Relaxed point defects in Be2Si2AsP3 (C2)

Each is one defect in a periodic cell, named by the atoms that it adds and removes. Nearby atoms may have rearranged, and its site needn't be the most stable one. Unless it was free, the lattice is the bulk crystal's, which may come from another functional.

Li in place of one Be atom (As16Be31LiP48Si32, charge -1), relaxed in r2SCAN:
128
Lattice="-13.8254 0 4.6414 -9.2122 -10.3352 -4.6206 9.2122 -10.3352 4.6206" pbc="T T T"
Si -8.651 -7.818 -2.869
P -10.401 -9.095 -2.412
Si -6.329 -10.435 -1.78
Si -6.336 -5.245 -1.763
P -2.331 -14.249 -1.105
P -7.984 -11.758 -1.131
P -13.834 -9.073 -1.097
P -2.328 -9.085 -1.105
P -8.088 -6.504 -1.104
P -2.327 -3.917 -1.102
Be -3.992 -12.919 -0.605
Li -9.715 -10.323 -0.597
Be -3.993 -7.76 -0.596
As -5.759 -14.159 0.012
As -11.576 -11.613 0.039
As -0.001 -11.576 0.003
As -17.275 -8.993 0.019
As -5.766 -9.001 -0.004
As -11.515 -6.413 0.021
As -0.001 -6.407 0.004
As -5.761 -3.827 0.01
As 0.004 -1.242 0.007
Be -7.537 -18.085 0.606
Be -13.302 -15.503 0.614
Be -1.779 -15.503 0.594
Be -7.529 -12.933 0.61
Be -13.304 -10.339 0.612
Be -1.782 -10.337 0.6
Be -19.062 -7.759 0.616
Be -7.531 -7.74 0.617
Be -13.293 -5.171 0.609
Be -1.779 -5.166 0.608
Be -7.541 -2.589 0.608
P -3.439 -16.822 1.106
P -9.195 -14.253 1.117
P -14.939 -11.671 1.116
P -3.433 -11.669 1.107
P -20.713 -9.088 1.123
P -14.945 -6.506 1.119
P -3.428 -6.505 1.11
P -9.19 -3.923 1.116
P -3.429 -1.345 1.116
P -9.155 -9.008 1.221
Si -5.177 -15.57 1.773
Si -10.963 -12.995 1.778
Si 0.58 -12.991 1.773
Si -16.682 -10.414 1.783
Si -5.187 -10.407 1.774
Si -10.923 -7.813 1.811
Si 0.583 -7.823 1.773
Si -16.696 -5.242 1.787
Si -5.18 -5.242 1.782
Si -10.938 -2.656 1.78
Si 0.613 -2.671 1.766
Si -5.17 -0.072 1.783
P -6.908 -16.903 2.318
P -12.673 -14.337 2.338
P -1.149 -14.326 2.313
P -18.408 -11.734 2.318
P -6.919 -11.733 2.323
P -12.663 -9.153 2.325
P -1.151 -9.156 2.313
P -18.427 -6.576 2.329
P -6.904 -6.57 2.32
P 4.611 -6.571 2.314
P -12.668 -3.988 2.324
P -1.142 -3.985 2.315
P -6.906 -1.405 2.316
Si -2.871 -18.144 2.839
Si -8.644 -15.575 2.864
Si -14.401 -12.995 2.87
Si -2.882 -12.992 2.856
Si -8.648 -10.388 2.884
Si 2.88 -10.407 2.858
Si -14.397 -7.829 2.872
Si -2.885 -7.827 2.861
Si -8.642 -5.243 2.871
Si 2.88 -5.236 2.851
Si -14.399 -2.655 2.876
Si -2.882 -2.66 2.884
Si -8.639 -0.075 2.866
P -10.395 -16.836 3.534
P -4.633 -14.248 3.529
P -10.398 -11.67 3.534
P 1.127 -11.667 3.524
P -4.638 -9.085 3.528
P 6.881 -9.085 3.515
P 1.128 -6.497 3.523
P -4.633 -3.926 3.522
P -10.392 -1.334 3.533
P -10.407 -6.477 3.551
Be -6.291 -18.091 4.027
Be -12.054 -15.502 4.036
Be -0.537 -15.512 4.028
Be -6.297 -12.917 4.03
Be 5.221 -12.923 4.027
Be -12.054 -10.337 4.036
Be -0.537 -10.339 4.025
Be -6.301 -7.756 4.034
Be 5.224 -7.751 4.026
Be -12.055 -5.169 4.037
Be -0.535 -5.167 4.027
Be -6.287 -2.589 4.029
As -13.813 -16.725 4.629
As -8.067 -14.159 4.641
As -2.311 -11.574 4.632
As 3.453 -8.992 4.633
As -2.308 -6.408 4.635
As -8.059 -3.822 4.637
As -8.066 -8.995 4.658
Be -9.848 -12.917 5.238
Be -4.09 -10.334 5.234
Be 7.422 -10.336 5.2
Be -9.846 -7.744 5.24
Be -9.841 -2.59 5.236
P -11.495 -14.256 5.748
P -5.735 -11.672 5.743
P -11.492 -9.086 5.747
P 0.029 -9.09 5.732
P -5.737 -6.504 5.737
P -11.485 -3.94 5.721
Si -7.481 -10.403 6.414
Si -1.721 -7.826 6.402
Si -7.485 -5.24 6.407
P -3.457 -9.151 6.944
P -9.213 -11.738 6.953
Si -5.192 -7.821 7.491
Be -2.843 -10.337 8.658
